Relaxed point defects in K3Na2AuP2 (P63/mmc)

Each is one defect in a periodic cell, named by the atoms that it adds and removes. Nearby atoms may have rearranged, and its site needn't be the most stable one. Unless it was free, the lattice is the bulk crystal's, which may come from another functional.

K in place of one P atom (Au8K25Na16P15, charge +1, atomic moments summing to 0.4 μB), loosely relaxed in r2SCAN+rVV10:
64
Lattice="10.5417 0 0 5.2708 9.1294 0 0 0 18.7981" pbc="T T T"
K 10.453 3.008 0.826
K 5.208 3.026 0.92
K 7.819 7.635 0.922
K 13.114 7.656 0.884
P 5.195 6.083 2.306
P 7.84 1.548 2.521
P 2.577 1.556 2.48
P 10.493 6.099 2.496
Na 15.789 9.105 2.592
Na 5.197 0.049 2.73
Na 7.832 4.621 2.71
Na 13.186 4.6 2.726
K 10.557 3.06 4.203
K 13.214 7.666 4.36
K 5.338 3.094 4.53
K 7.972 7.653 4.606
Au 5.299 6.136 4.673
Au 2.688 1.595 4.889
Au 7.958 1.554 4.946
Au 10.624 6.096 4.922
Na 5.504 0.092 6.356
Na 0.211 0.094 6.608
Na 8.162 4.646 6.648
Na 2.878 4.707 6.59
P 5.56 6.188 7.005
P 2.991 1.573 7.234
P 8.112 1.592 7.298
P 10.803 6.295 7.267
K 10.84 3.143 8.1
K 5.504 3.281 8.396
K 8.022 7.646 8.418
K 13.566 7.624 8.378
K 5.559 0.09 9.531
K 5.493 6.171 10.297
K 2.538 1.734 10.6
K 8.471 1.787 10.596
K 10.724 5.81 10.618
P 8.161 7.699 11.649
P 13.312 7.711 11.634
P 5.471 3.042 11.674
Na 3.096 4.802 12.351
Na 7.798 4.817 12.391
Na 5.462 8.859 12.376
Na 5.354 0.044 12.637
Au 10.623 3.102 13.165
Au 5.299 3.063 14.026
Au 13.192 7.631 13.988
Au 7.996 7.663 14.006
K 8.057 1.606 14.314
K 2.534 1.618 14.492
K 10.569 5.996 14.459
K 5.307 6.139 14.696
P 10.471 3.073 15.949
Na 5.216 0.002 16.163
Na 10.462 0.048 16.242
Na 7.854 4.53 16.167
Na 13.117 4.568 16.16
P 5.187 3.042 16.428
P 7.87 7.597 16.404
P 13.08 7.586 16.389
K 2.517 1.509 17.946
K 7.894 1.522 17.919
K 10.47 6.07 17.944
K 5.223 6.151 17.963

K in place of one P atom (Au8K25Na16P15, charge -1, atomic moments summing to 0.3 μB), relaxed in r2SCAN+rVV10:
64
Lattice="10.5417 0 0 5.2708 9.1294 0 0 0 18.7981" pbc="T T T"
K 13.058 7.641 0.841
K 5.204 3.011 0.865
K 7.863 7.645 0.919
K 10.419 3.034 0.967
P 2.552 1.563 2.199
P 10.486 6.095 2.234
P 5.17 6.098 2.278
P 7.817 1.523 2.355
Na 13.132 4.566 2.568
Na 7.817 4.653 2.627
Na 5.251 9.089 2.628
Na 10.426 9.128 2.745
K 10.519 3.036 4.321
K 13.166 7.596 4.508
Au 2.649 1.505 4.553
K 5.285 3.045 4.63
Au 5.27 6.092 4.628
Au 10.516 6.1 4.591
Au 7.896 1.494 4.715
K 7.905 7.608 5.001
Na 2.72 4.559 6.538
Na 5.379 0.001 6.615
Na 5.276 9.126 6.648
Na 7.985 4.519 6.679
P 2.773 1.461 6.917
P 10.596 6.148 6.95
P 5.368 6.063 6.991
P 7.956 1.49 7.054
K 10.68 3.039 7.956
K 5.298 3.068 8.398
K 13.288 7.505 8.354
K 7.88 7.581 8.515
K 7.662 1.257 10.136
K 2.804 1.445 10.233
K 5.225 6.001 10.249
K 10.602 6.331 10.19
P 13.237 7.565 11.623
P 5.394 2.975 11.655
K 10.001 3.033 11.665
P 8.029 7.605 11.749
Na 5.515 0.022 12.288
Na 5.343 8.599 12.316
Na 7.344 4.925 12.429
Na 2.825 4.605 12.459
K 2.888 1.335 13.905
Au 5.437 3.045 14.036
Au 13.157 7.752 13.984
Au 7.716 7.47 14.123
K 10.49 6.195 14.172
K 8.201 1.694 14.526
Au 11.216 3.266 14.472
K 5.065 6.046 14.768
Na 5.239 0.035 16.114
Na 10.565 0.07 16.066
Na 13.089 4.528 16.122
Na 7.845 4.594 16.172
P 5.224 3.056 16.427
P 13.095 7.648 16.389
P 7.791 7.583 16.503
P 10.306 3.021 16.699
K 2.521 1.57 17.735
K 10.465 6.073 17.805
K 7.795 1.502 17.953
K 5.203 6.132 17.962

Na in place of one P atom (Au8K24Na17P15, charge +2), relaxed in r2SCAN+rVV10:
64
Lattice="10.5417 0 0 5.2708 9.1294 0 0 0 18.7981" pbc="T T T"
K 5.268 3.026 0.948
K 10.538 3.039 0.901
K 13.162 7.613 0.948
K 7.917 7.613 0.951
P 7.925 1.535 2.339
P 5.28 6.093 2.296
P 2.634 1.541 2.363
P 10.554 6.081 2.364
Na 5.278 0.006 2.727
Na 2.682 4.598 2.694
Na 7.869 4.601 2.693
Na 5.282 9.079 2.693
K 10.535 3.04 4.183
K 5.267 3.022 4.58
K 7.932 7.623 4.6
K 13.157 7.618 4.585
Au 2.591 1.547 4.747
Au 7.934 1.539 4.722
Au 10.541 6.036 4.747
Au 5.272 6.087 4.652
Na 2.661 4.584 6.554
Na 7.887 4.587 6.556
Na 5.277 9.115 6.557
Na 5.276 0.007 6.653
P 5.271 6.092 6.999
P 2.684 1.494 7.092
P 7.866 1.502 7.066
P 10.54 6.15 7.092
K 10.542 3.049 7.853
K 5.266 3.113 8.331
K 7.841 7.571 8.346
K 13.233 7.57 8.333
K 2.905 1.377 10.239
K 7.644 1.371 10.204
K 5.274 6.089 10.193
K 10.551 6.39 10.243
Na 10.539 3.04 11.394
P 5.287 3.042 11.7
P 7.929 7.622 11.68
P 13.181 7.626 11.695
Na 5.277 0.001 12.333
Na 3.019 4.794 12.378
Na 7.501 4.83 12.357
Na 5.293 8.629 12.355
Au 5.28 3.08 14.047
Au 7.85 7.571 14.027
Au 13.212 7.593 14.042
Au 10.588 3.07 14.144
K 2.67 1.486 14.348
K 7.915 1.521 14.311
K 10.531 6.129 14.368
K 5.257 6.076 14.798
Na 7.9 4.543 16.201
Na 13.145 4.529 16.195
Na 10.544 9.128 16.181
Na 15.805 9.124 16.2
P 5.253 3.032 16.435
P 7.891 7.588 16.42
P 13.163 7.584 16.431
P 10.521 3.023 16.467
K 7.876 1.5 17.937
K 2.666 1.498 17.952
K 5.269 6.084 18.011
K 10.54 6.119 17.954

Na in place of one P atom (Au8K24Na17P15, charge -2, atomic moments summing to 0.6 μB), relaxed in r2SCAN+rVV10:
64
Lattice="10.5417 0 0 5.2708 9.1294 0 0 0 18.7981" pbc="T T T"
K 5.257 3.025 0.888
K 7.927 7.637 0.939
K 13.134 7.629 0.9
K 10.504 3.036 1.061
P 2.634 1.546 2.204
P 5.253 6.094 2.226
P 10.543 6.101 2.223
P 7.885 1.527 2.292
Na 13.178 4.574 2.647
Na 7.87 4.615 2.672
Na 5.287 9.083 2.68
Na 5.267 0.017 2.787
Au 2.645 1.509 4.549
Au 7.793 1.461 4.637
K 10.471 2.996 4.605
Au 5.288 6.101 4.572
Au 10.527 6.09 4.567
K 5.24 3.08 4.824
K 13.184 7.566 4.832
K 7.905 7.611 4.977
Na 5.277 0.002 6.636
Na 13.136 4.526 6.697
Na 7.896 4.548 6.754
Na 15.795 9.125 6.805
P 2.671 1.478 6.92
P 5.253 6.067 6.949
P 10.527 6.126 6.936
P 7.845 1.482 6.994
K 10.509 3.016 8.205
K 5.263 3.059 8.465
K 7.795 7.525 8.549
K 13.198 7.572 8.469
K 2.713 1.386 10.168
K 10.488 6.187 10.184
K 7.831 1.442 10.256
K 5.166 6.016 10.261
P 5.21 2.957 11.672
P 13.093 7.534 11.684
Na 10.51 2.986 11.793
P 7.934 7.586 11.792
Na 7.523 4.712 12.14
Na 5.421 0.024 12.179
Na 5.236 8.705 12.155
Na 2.762 4.585 12.377
K 2.817 1.366 13.807
K 10.492 6.161 13.882
Au 5.404 3 14.039
Au 13.121 7.751 14.047
Au 7.767 7.5 14.17
K 8.228 1.712 14.426
Au 11.126 3.265 14.504
K 5.107 6.037 14.52
Na 5.301 0.011 16.014
Na 0.066 0.074 16.079
Na 13.121 4.54 16.083
Na 7.935 4.61 16.152
P 5.296 3.077 16.425
P 13.187 7.642 16.434
P 7.869 7.604 16.537
P 10.384 3.005 16.776
K 2.614 1.574 17.741
K 10.55 6.089 17.778
K 7.836 1.494 17.915
K 5.26 6.123 17.886

Na in place of one P atom (Au8K24Na17P15, charge +1, atomic moments summing to 0.4 μB), relaxed in r2SCAN+rVV10:
64
Lattice="10.5417 0 0 5.2708 9.1294 0 0 0 18.7981" pbc="T T T"
K 5.266 3.022 0.931
K 7.927 7.617 0.942
K 13.157 7.613 0.932
K 10.539 3.04 1.055
P 2.65 1.533 2.319
P 7.906 1.524 2.296
P 5.28 6.094 2.295
P 10.555 6.097 2.32
Na 5.281 0.009 2.741
Na 2.676 4.595 2.689
Na 7.877 4.603 2.684
Na 5.29 9.085 2.685
K 10.523 3.03 4.377
K 5.263 3.05 4.642
K 13.176 7.603 4.65
Au 2.627 1.528 4.685
Au 7.881 1.509 4.658
Au 5.284 6.096 4.651
Au 10.545 6.071 4.686
K 7.93 7.619 4.668
Na 5.277 0.008 6.611
Na 2.639 4.568 6.597
Na 7.908 4.577 6.601
Na 5.281 9.125 6.602
P 2.685 1.5 7.032
P 7.874 1.504 7.005
P 5.277 6.091 7.004
P 10.547 6.146 7.034
K 10.543 3.045 7.987
K 5.27 3.086 8.35
K 7.87 7.585 8.366
K 13.214 7.583 8.351
K 2.807 1.427 10.195
K 7.749 1.429 10.162
K 5.276 6.09 10.198
K 10.547 6.282 10.2
Na 10.541 3.042 11.626
P 5.288 3.031 11.668
P 7.94 7.629 11.679
P 13.176 7.63 11.665
Na 5.284 0.006 12.216
Na 2.998 4.777 12.333
Na 7.529 4.812 12.303
Na 5.294 8.676 12.304
Au 5.281 3.08 14.023
Au 7.843 7.57 14.034
Au 13.221 7.593 14.02
K 2.664 1.493 14.231
K 7.921 1.526 14.226
K 10.535 6.131 14.241
Au 10.587 3.077 14.418
K 5.256 6.073 14.777
Na 10.538 9.124 16.122
Na 10.523 0.046 16.199
Na 7.94 4.519 16.202
Na 13.094 4.513 16.182
P 5.245 3.038 16.409
P 7.877 7.585 16.424
P 13.165 7.577 16.407
P 10.506 3.014 16.739
K 2.658 1.5 17.921
K 7.858 1.491 17.915
K 10.537 6.112 17.923
K 5.267 6.083 17.993

Na in place of one P atom (Au8K24Na17P15, charge -1, atomic moments summing to 0.3 μB), relaxed in r2SCAN+rVV10:
64
Lattice="10.5417 0 0 5.2708 9.1294 0 0 0 18.7981" pbc="T T T"
K 5.255 3.029 0.902
K 7.929 7.64 0.943
K 13.137 7.628 0.914
K 10.501 3.036 1.07
P 2.633 1.55 2.217
P 5.255 6.096 2.245
P 10.544 6.102 2.236
P 7.875 1.523 2.32
Na 7.874 4.617 2.665
Na 13.18 4.58 2.667
Na 5.293 9.086 2.679
Na 5.26 0.01 2.781
Au 2.638 1.503 4.566
K 10.496 3.014 4.57
Au 5.275 6.09 4.593
Au 10.526 6.09 4.584
Au 7.827 1.483 4.668
K 5.241 3.063 4.772
K 13.176 7.582 4.784
K 7.9 7.604 4.945
Na 10.545 9.126 6.64
Na 7.89 4.526 6.707
Na 13.146 4.532 6.671
Na 15.79 9.124 6.737
P 2.662 1.472 6.936
P 7.858 1.483 7.024
P 5.256 6.064 6.971
P 10.518 6.114 6.954
K 10.525 3.015 8.199
K 5.249 3.043 8.436
K 13.185 7.564 8.442
K 7.806 7.534 8.516
K 2.728 1.383 10.173
K 7.806 1.431 10.244
K 5.157 6.004 10.243
K 10.494 6.2 10.195
P 5.215 2.972 11.665
P 13.11 7.539 11.684
Na 10.529 3.002 11.776
P 7.942 7.594 11.78
Na 7.517 4.736 12.134
Na 5.248 8.678 12.112
Na 5.419 0.033 12.185
Na 2.77 4.6 12.386
K 2.822 1.372 13.835
K 10.495 6.169 13.913
Au 5.399 3.009 14.025
Au 13.144 7.74 14.037
Au 7.778 7.507 14.15
K 8.226 1.712 14.387
Au 11.093 3.25 14.52
K 5.133 6.041 14.553
Na 5.299 0.017 16.036
Na 13.12 4.548 16.061
Na 0.059 0.059 16.17
Na 7.926 4.609 16.205
P 5.284 3.077 16.406
P 13.19 7.638 16.418
P 7.873 7.608 16.513
P 10.342 2.983 16.768
K 2.615 1.581 17.765
K 10.551 6.087 17.799
K 7.806 1.485 17.937
K 5.26 6.116 17.909

Na in place of one P atom (Au8K24Na17P15, charge -3, atomic moments summing to 0.3 μB), relaxed in r2SCAN+rVV10:
64
Lattice="10.5417 0 0 5.2708 9.1294 0 0 0 18.7981" pbc="T T T"
K 5.27 3.041 0.929
K 7.933 7.642 0.95
K 13.147 7.633 0.936
K 10.517 3.049 1.054
P 2.643 1.547 2.116
P 10.544 6.109 2.14
P 7.885 1.527 2.241
P 5.265 6.108 2.247
Na 7.884 4.613 2.699
Na 13.179 4.577 2.686
Na 5.288 9.111 2.692
Na 5.267 0.025 2.799
Au 2.645 1.513 4.455
Au 10.515 6.075 4.477
Au 7.836 1.48 4.58
Au 5.271 6.093 4.59
K 10.507 3.003 4.705
K 5.249 3.048 4.968
K 7.911 7.621 5.028
K 13.151 7.579 4.958
P 2.634 1.496 6.83
Na 13.148 4.532 6.753
Na 7.905 4.555 6.779
P 10.527 6.086 6.848
Na 15.787 9.118 6.837
P 7.879 1.502 6.941
Na 10.534 9.122 6.867
P 5.258 6.071 6.976
K 10.526 3.026 8.216
K 5.259 3.021 8.526
K 13.151 7.581 8.529
K 7.84 7.549 8.575
K 2.79 1.37 10.106
K 10.506 6.256 10.12
K 7.764 1.406 10.212
K 5.162 6.014 10.265
P 5.222 2.981 11.748
Na 10.531 2.992 11.707
P 13.125 7.517 11.765
P 7.929 7.573 11.825
Na 5.405 0.006 11.992
Na 7.522 4.708 12.12
Na 5.245 8.715 12.122
Na 2.78 4.593 12.357
K 2.842 1.365 13.728
K 10.494 6.156 13.787
Au 5.404 3.033 14.108
Au 13.114 7.748 14.113
Au 7.765 7.499 14.196
K 8.212 1.704 14.376
Au 11.124 3.249 14.449
K 5.102 6.056 14.531
Na 5.337 0.038 15.975
Na 0.095 0.1 16.097
Na 13.118 4.558 16.063
Na 7.937 4.625 16.159
P 5.317 3.107 16.488
P 13.218 7.67 16.493
P 7.886 7.629 16.555
P 10.406 3.039 16.735
K 2.647 1.599 17.716
K 10.571 6.121 17.75
K 7.85 1.514 17.901
K 5.271 6.138 17.911

Au in place of one P atom (Au9K24Na16P15, charge +2), relaxed in r2SCAN+rVV10:
64
Lattice="10.5417 0 0 5.2708 9.1294 0 0 0 18.7981" pbc="T T T"
K 5.279 3.032 0.944
K 7.922 7.608 0.938
K 13.182 7.607 0.942
K 10.553 3.035 0.994
P 2.655 1.532 2.339
P 7.928 1.526 2.304
P 5.3 6.092 2.295
P 10.565 6.087 2.313
Na 2.676 4.591 2.706
Na 7.9 4.575 2.697
Na 5.283 9.096 2.709
Na 10.56 9.127 2.742
K 10.524 3.037 4.484
K 5.258 3.043 4.632
Au 5.266 6.088 4.649
K 7.909 7.614 4.631
Au 2.611 1.528 4.707
Au 7.893 1.519 4.67
Au 10.534 6.07 4.679
K 13.167 7.608 4.66
Na 5.254 0.01 6.619
Na 7.864 4.57 6.576
Na 13.167 4.565 6.594
Na 15.798 9.124 6.595
P 7.877 1.523 7.026
P 5.242 6.093 7
P 10.516 6.111 7.033
P 2.625 1.521 7.061
K 10.512 3.053 8.2
K 7.858 7.596 8.347
K 5.244 3.063 8.36
K 13.165 7.6 8.358
K 7.849 1.503 10.228
K 5.253 6.097 10.191
K 10.524 6.162 10.247
K 2.664 1.5 10.265
P 7.907 7.622 11.623
P 5.268 3.032 11.671
Au 10.547 3.078 11.725
P 13.145 7.638 11.671
Na 10.488 9.127 12.106
Na 2.923 4.748 12.247
Na 7.587 4.78 12.221
Na 5.286 8.755 12.239
Au 5.265 3.09 14.019
Au 7.853 7.578 13.971
Au 13.217 7.578 14.019
K 7.86 1.494 14.119
K 10.529 6.138 14.238
K 2.675 1.485 14.28
Au 10.541 3.039 14.348
K 5.273 6.081 14.666
Na 10.555 9.128 16.093
Na 7.89 4.541 16.157
Na 2.646 4.568 16.177
Na 5.256 9.089 16.167
P 5.259 3.041 16.404
P 7.903 7.587 16.367
P 13.179 7.582 16.404
P 10.545 3.016 16.597
K 2.701 1.48 17.928
K 7.862 1.487 17.895
K 10.545 6.144 17.909
K 5.292 6.084 17.977

Au in place of one P atom (Au9K24Na16P15, charge -2, atomic moments summing to 0.7 μB), relaxed in r2SCAN+rVV10:
64
Lattice="10.5417 0 0 5.2708 9.1294 0 0 0 18.7981" pbc="T T T"
K 5.277 3.04 0.93
K 13.174 7.617 0.94
K 7.922 7.619 0.967
K 10.524 3.04 1.084
P 2.657 1.541 2.209
P 5.266 6.093 2.225
P 10.565 6.101 2.232
P 7.899 1.522 2.275
Na 2.646 4.571 2.715
Na 7.891 4.608 2.697
Na 5.3 9.111 2.706
Na 5.269 0.005 2.777
Au 2.635 1.497 4.551
Au 7.816 1.48 4.612
Au 5.278 6.091 4.573
Au 10.51 6.102 4.572
K 10.505 3.018 4.844
K 5.229 3.072 4.928
K 13.181 7.572 4.927
K 7.886 7.609 5.025
Na 5.273 0.001 6.662
Na 7.904 4.558 6.792
Na 10.533 0 6.863
P 2.649 1.487 6.934
Na 13.133 4.566 6.883
P 7.851 1.504 6.989
P 5.272 6.087 6.97
P 10.502 6.131 6.954
K 10.517 3.033 8.385
K 5.21 3.05 8.514
K 13.159 7.574 8.531
K 7.852 7.594 8.574
K 7.874 1.496 10.233
K 2.556 1.558 10.218
K 10.535 6.044 10.222
K 5.168 6.057 10.281
P 5.246 2.966 11.747
Au 10.434 3.049 11.777
P 7.885 7.578 11.81
P 13.105 7.601 11.783
Na 7.756 4.582 11.91
Na 5.234 9.04 11.934
Na 5.344 0.003 12.091
Na 13.139 4.508 12.062
K 2.786 1.404 13.687
K 10.508 6.06 13.738
K 8.214 1.705 14.029
K 5.149 6.06 14.018
Au 5.395 2.974 14.124
Au 7.854 7.535 14.208
Au 13.092 7.748 14.151
Au 10.995 3.131 14.455
Na 5.298 0.015 15.967
Na 13.121 4.533 15.983
Na 0.064 0.058 16.08
Na 7.921 4.618 16.131
P 5.286 3.078 16.475
P 13.209 7.621 16.497
P 7.919 7.633 16.553
P 10.403 3.03 16.741
K 2.637 1.581 17.768
K 5.273 6.105 17.805
K 10.572 6.107 17.799
K 7.845 1.5 17.854

Au in place of one P atom (Au9K24Na16P15, charge -4), relaxed in r2SCAN+rVV10:
64
Lattice="10.5417 0 0 5.2708 9.1294 0 0 0 18.7981" pbc="T T T"
K 5.282 3.053 0.952
K 7.921 7.614 0.993
K 13.187 7.611 0.958
K 10.549 3.053 1.149
P 2.66 1.522 2.218
P 7.901 1.52 2.221
P 5.279 6.091 2.215
P 10.558 6.11 2.227
Na 2.643 4.573 2.746
Na 5.307 9.086 2.748
Na 5.29 0.014 2.804
Na 7.893 4.625 2.769
Au 7.75 1.439 4.553
Au 2.628 1.537 4.553
Au 5.332 6.118 4.566
Au 10.556 6.056 4.564
K 10.443 2.971 4.932
K 5.238 3.102 5.009
K 13.213 7.563 5.022
K 7.948 7.633 5.101
Na 5.292 0.027 6.682
Na 13.137 4.556 6.741
Na 7.908 4.591 6.84
P 2.664 1.527 6.946
P 7.846 1.493 6.943
Na 5.292 9.119 6.904
P 5.29 6.098 6.98
P 10.553 6.119 6.957
K 10.527 3.043 8.416
K 5.251 3.074 8.565
K 7.9 7.598 8.646
K 13.183 7.575 8.578
K 2.597 1.522 10.192
K 7.916 1.517 10.198
K 10.525 6.05 10.21
K 5.283 6.101 10.283
P 5.22 2.949 11.762
Au 10.528 3.03 11.813
P 13.089 7.591 11.779
P 7.898 7.582 11.869
Na 7.838 4.529 11.968
Na 2.662 4.57 12.003
Na 10.507 9.083 12.034
Na 15.779 9.087 11.962
K 2.588 1.533 13.653
K 7.916 1.519 13.72
K 10.519 5.982 13.685
K 5.293 6.119 13.961
Au 5.258 3.02 14.167
Au 13.111 7.603 14.181
Au 7.985 7.643 14.27
Au 10.532 2.992 14.51
Na 5.273 0.001 15.954
Na 10.581 0.145 16.006
Na 8.035 4.533 16.005
Na 13.097 4.518 15.993
P 5.318 3.091 16.503
P 13.228 7.636 16.516
P 7.94 7.635 16.606
P 10.592 3.089 16.856
K 7.925 1.541 17.794
K 2.698 1.553 17.808
K 5.298 6.113 17.791
K 10.591 6.141 17.819

Au in place of one P atom (Au9K24Na16P15, charge +1, atomic moments summing to 0.4 μB), loosely relaxed in r2SCAN+rVV10:
64
Lattice="10.5417 0 0 5.2708 9.1294 0 0 0 18.7981" pbc="T T T"
K 5.279 3.024 0.937
K 7.929 7.608 0.933
K 13.181 7.604 0.939
K 10.555 3.032 1.054
P 2.669 1.518 2.324
P 7.92 1.517 2.293
P 5.299 6.088 2.303
P 10.562 6.093 2.297
Na 2.677 4.586 2.695
Na 7.904 4.577 2.689
Na 5.292 9.103 2.697
Na 10.573 9.124 2.743
K 10.525 3.043 4.554
Au 2.621 1.522 4.69
Au 7.883 1.513 4.655
K 5.256 3.042 4.661
Au 5.265 6.087 4.665
Au 10.531 6.088 4.66
K 7.905 7.615 4.658
K 13.169 7.604 4.703
Na 5.253 0.016 6.611
Na 10.536 0.003 6.611
Na 7.867 4.592 6.602
Na 13.171 4.57 6.612
P 2.626 1.527 7.048
P 7.871 1.526 7.015
P 5.242 6.101 7.026
P 10.521 6.119 7.021
K 10.506 3.059 8.2
K 5.24 3.049 8.379
K 7.879 7.611 8.37
K 13.148 7.608 8.379
K 7.901 1.534 10.216
K 5.252 6.102 10.228
K 10.52 6.093 10.238
K 2.588 1.54 10.258
P 7.899 7.631 11.634
P 5.259 3.029 11.668
Au 10.517 3.072 11.738
P 13.14 7.634 11.671
Na 10.489 9.126 12.032
Na 2.87 4.715 12.248
Na 7.642 4.746 12.197
Na 5.27 8.83 12.244
K 7.884 1.51 14.032
Au 5.267 3.086 14.023
Au 7.866 7.583 13.989
Au 13.21 7.581 14.028
K 10.537 6.088 14.144
K 2.653 1.504 14.184
Au 10.539 3.02 14.414
K 5.276 6.083 14.649
Na 10.547 9.116 16.049
Na 10.53 0.011 16.168
Na 2.621 4.534 16.184
Na 7.932 4.517 16.163
P 5.265 3.04 16.405
P 7.897 7.581 16.382
P 13.187 7.575 16.409
P 10.554 3.026 16.703
K 2.695 1.481 17.909
K 7.87 1.487 17.879
K 10.55 6.134 17.89
K 5.294 6.084 17.966

Au in place of one P atom (Au9K24Na16P15, charge -1, atomic moments summing to 0.3 μB), loosely relaxed in r2SCAN+rVV10:
64
Lattice="10.5417 0 0 5.2708 9.1294 0 0 0 18.7981" pbc="T T T"
K 5.269 3.037 0.916
K 13.167 7.615 0.924
K 7.923 7.621 0.955
K 10.53 3.04 1.089
P 2.656 1.534 2.264
P 7.894 1.521 2.284
P 5.27 6.093 2.263
P 10.557 6.105 2.273
Na 2.642 4.573 2.7
Na 7.893 4.6 2.683
Na 5.289 9.113 2.688
Na 5.275 0.008 2.762
Au 2.638 1.52 4.61
Au 7.835 1.493 4.627
Au 5.267 6.093 4.614
Au 10.535 6.095 4.618
K 10.499 3.023 4.753
K 5.25 3.068 4.832
K 13.179 7.596 4.834
K 7.898 7.61 4.919
Na 5.265 0.003 6.645
Na 7.892 4.559 6.733
Na 13.132 4.561 6.687
Na 15.8 9.126 6.76
P 2.64 1.512 6.992
P 7.858 1.506 6.999
P 5.249 6.082 7.004
P 10.517 6.114 6.999
K 10.479 3.018 8.344
K 5.246 3.029 8.468
K 7.857 7.592 8.539
K 13.15 7.609 8.472
K 2.565 1.506 10.247
K 7.892 1.504 10.247
K 10.499 6.064 10.247
K 5.211 6.072 10.286
P 5.218 3.012 11.689
P 13.124 7.564 11.705
Au 10.505 3.037 11.799
P 7.896 7.588 11.793
Na 7.771 4.619 11.965
Na 5.264 8.997 12.01
Na 5.34 0.01 12.087
Na 13.159 4.544 12.293
K 2.746 1.412 13.799
K 10.492 6.116 13.841
K 8.187 1.687 14.086
Au 5.351 2.993 14.064
K 5.189 6.064 14.115
Au 13.122 7.705 14.076
Au 7.847 7.551 14.186
Au 10.917 3.162 14.491
Na 5.294 0.011 15.987
Na 13.136 4.536 16.005
Na 0.055 0.02 16.112
Na 7.926 4.612 16.136
P 5.284 3.072 16.422
P 13.2 7.614 16.432
P 7.912 7.616 16.538
P 10.409 3 16.768
K 2.64 1.558 17.791
K 5.267 6.098 17.826
K 10.568 6.099 17.81
K 7.839 1.49 17.864

Au in place of one P atom (Au9K24Na16P15, charge -3, atomic moments summing to 0.4 μB), relaxed in r2SCAN+rVV10:
64
Lattice="10.5417 0 0 5.2708 9.1294 0 0 0 18.7981" pbc="T T T"
K 5.274 3.041 0.935
K 13.173 7.613 0.935
K 7.921 7.616 0.973
K 10.529 3.039 1.065
P 2.648 1.539 2.194
P 7.905 1.521 2.231
P 5.27 6.09 2.185
P 10.56 6.095 2.208
Na 2.646 4.577 2.728
Na 7.897 4.596 2.7
Na 5.293 9.11 2.695
Na 5.271 0.009 2.777
Au 2.656 1.505 4.533
Au 5.265 6.09 4.529
Au 10.532 6.108 4.545
Au 7.806 1.478 4.566
K 10.495 3.008 4.91
K 5.243 3.084 5.011
K 13.192 7.583 5.001
K 7.879 7.6 5.07
Na 5.272 0 6.657
P 2.665 1.501 6.921
P 7.843 1.498 6.95
Na 7.903 4.564 6.935
Na 13.128 4.56 6.873
P 5.258 6.087 6.927
P 10.523 6.132 6.932
Na 10.535 0.001 6.971
K 10.506 3.026 8.441
K 5.234 3.063 8.557
K 7.835 7.572 8.631
K 13.173 7.577 8.564
K 2.567 1.529 10.205
K 7.885 1.5 10.234
K 10.509 6.036 10.213
K 5.195 6.057 10.251
P 5.22 2.959 11.772
Au 10.475 3.024 11.84
Na 7.782 4.568 11.847
P 13.087 7.593 11.781
P 7.892 7.578 11.857
Na 5.242 9.035 11.861
Na 5.33 0.004 12.101
Na 13.118 4.53 12.073
K 2.721 1.427 13.653
K 10.49 6.116 13.688
K 5.184 6.075 13.898
K 8.214 1.699 13.988
Au 5.363 2.961 14.153
Au 13.09 7.736 14.161
Au 7.871 7.574 14.264
Au 10.954 3.211 14.488
Na 5.283 0.007 15.946
Na 13.145 4.537 15.943
Na 0.058 0.059 16.05
Na 7.939 4.604 16.068
P 5.29 3.077 16.498
P 13.207 7.618 16.503
P 7.92 7.624 16.605
P 10.412 2.995 16.765
K 2.634 1.574 17.748
K 7.843 1.492 17.828
K 5.273 6.106 17.772
K 10.58 6.082 17.762

Au in place of one Na atom (Au9K24Na15P16, charge +2), loosely relaxed in r2SCAN+rVV10:
64
Lattice="10.5417 0 0 5.2708 9.1294 0 0 0 18.7981" pbc="T T T"
K 10.566 3.048 0.798
K 7.922 7.621 0.803
K 13.134 7.58 0.811
K 5.3 3.053 1.172
P 2.362 1.37 2.369
P 8.292 1.371 2.403
P 10.567 6.104 2.377
P 5.326 6.499 2.411
Au 15.652 9.024 2.428
Na 13.105 4.528 2.883
Na 7.994 4.604 2.856
Na 10.483 9.082 2.886
K 10.564 2.969 4.434
K 13.204 7.626 4.421
K 7.853 7.662 4.435
Au 7.887 1.537 4.724
Au 2.709 1.563 4.684
Au 5.271 6.065 4.731
Au 10.526 6.077 4.759
K 5.298 3.06 5.35
Na 15.77 9.097 6.364
Na 7.989 4.613 6.692
Na 13.088 4.613 6.692
Na 10.54 9.028 6.689
P 2.718 1.569 7.027
P 7.832 1.564 7.065
P 5.268 6.009 7.07
P 10.541 6.088 7.096
K 10.533 2.974 8.396
K 7.845 7.633 8.403
K 13.212 7.629 8.43
K 5.264 3.041 8.717
K 10.542 6.087 10.33
K 2.652 1.531 10.353
K 7.888 1.525 10.368
K 5.264 6.073 10.373
P 10.528 3.013 11.636
P 7.876 7.609 11.647
P 13.175 7.607 11.691
P 5.253 3.03 12.014
Na 0.005 0.003 12.081
Na 7.982 4.606 12.143
Na 13.096 4.595 12.161
Na 10.528 9.045 12.163
K 2.647 1.525 13.982
K 7.891 1.525 13.975
Au 10.543 3.038 13.989
K 5.267 6.067 13.981
Au 7.904 7.608 13.999
Au 13.177 7.607 14.043
K 10.539 6.081 14.299
Au 5.27 3.038 14.407
Na 5.274 9.128 15.929
Na 5.283 0.06 16.085
Na 2.697 4.532 16.087
Na 7.856 4.528 16.073
P 10.539 3.049 16.35
P 7.915 7.591 16.36
P 13.155 7.585 16.401
P 5.279 3.038 16.759
K 2.58 1.487 17.81
K 7.998 1.486 17.824
K 10.535 6.078 17.827
K 5.288 6.174 17.825
